Relaxed surfaces of Ba3Hf2O7 (I4/mmm)

Miller indices refer to the conventional cell with roughly a = 4.2 Å, c = 21.9 Å. A slab's termination, or an adsorbate's site, needn't be the most stable one. Unless it was free, the lattice is the bulk crystal's, which may come from another functional.

A (001) slab with H2O added as an adsorbate (Ba6H2Hf4O15), relaxed in r2SCAN with the first 14 atoms held:
27
Lattice="4.1738 4.1738 0 -4.1738 4.1738 0 0 0 24.1843" pbc="T T F"
O 0 0 6.674
O 0 4.174 6.674
Ba -2.087 2.087 6.791
Ba 2.087 2.087 6.791
Hf 0 0 8.713
O 0 2.087 8.737
O -2.087 4.174 8.737
Hf 0 4.174 8.713
O 2.087 4.174 8.737
O 0 6.261 8.737
O 0 0 10.842
Ba -2.087 2.087 10.842
Ba 2.087 2.087 10.842
O 0 4.174 10.842
O -0.025 2.089 12.942
O 2.087 4.155 12.916
O 0.025 6.263 12.942
Hf -4.154 4.174 12.957
O -2.087 4.206 12.966
Hf -0.019 4.174 12.957
Ba 2.088 2.237 14.93
Ba 2.089 6.107 14.931
O 0.063 4.176 15.018
O 4.107 4.177 15.014
H -2.928 4.173 16.095
H -1.252 4.172 16.098
O -2.091 4.17 16.659

A (001) slab with H2O added as an adsorbate (Ba6H2Hf4O15), relaxed in r2SCAN with the first 14 atoms held:
27
Lattice="4.1738 4.1738 0 -4.1738 4.1738 0 0 0 24.1843" pbc="T T F"
O 0 0 6.674
O 0 4.174 6.674
Ba -2.087 2.087 6.791
Ba 2.087 2.087 6.791
Hf 0 0 8.713
O 0 2.087 8.737
O -2.087 4.174 8.737
Hf 0 4.174 8.713
O 2.087 4.174 8.737
O 0 6.261 8.737
O 0 0 10.842
Ba -2.087 2.087 10.842
Ba 2.087 2.087 10.842
O 0 4.174 10.842
O 2.097 4.173 12.795
Hf 4.137 4.172 12.883
O -0.005 2.071 12.956
Hf 0.018 4.172 13.003
O -0.005 6.274 12.957
O -2.115 4.173 13.084
Ba 2.054 2.066 15.02
O 0.269 4.171 14.972
O 3.822 4.171 15.041
Ba 2.055 6.275 15.019
H -3.889 4.171 15.824
O -2.611 4.171 16.71
H -2.701 4.169 17.664

A (001) slab with NH3 added as an adsorbate (Ba6H3Hf4NO14), relaxed in r2SCAN with the first 14 atoms held:
28
Lattice="4.1738 4.1738 0 -4.1738 4.1738 0 0 0 24.1843" pbc="T T F"
O 0 0 6.674
O 0 4.174 6.674
Ba -2.087 2.087 6.791
Ba 2.087 2.087 6.791
Hf 0 0 8.713
O 0 2.087 8.737
O -2.087 4.174 8.737
Hf 0 4.174 8.713
O 2.087 4.174 8.737
O 0 6.261 8.737
O 0 0 10.842
Ba -2.087 2.087 10.842
Ba 2.087 2.087 10.842
O 0 4.174 10.842
O -0.017 2.087 12.944
O 2.087 4.141 12.905
O 0.016 6.261 12.944
Hf -4.165 4.171 12.964
O -2.087 4.198 12.976
Hf -0.008 4.171 12.964
Ba 2.088 2.162 14.876
Ba 2.088 6.151 14.92
O 0.087 4.192 15.013
O 4.089 4.192 15.014
H -2.935 4.147 16.598
H -1.229 4.146 16.592
N -2.081 3.886 17.109
H -2.078 4.299 18.03
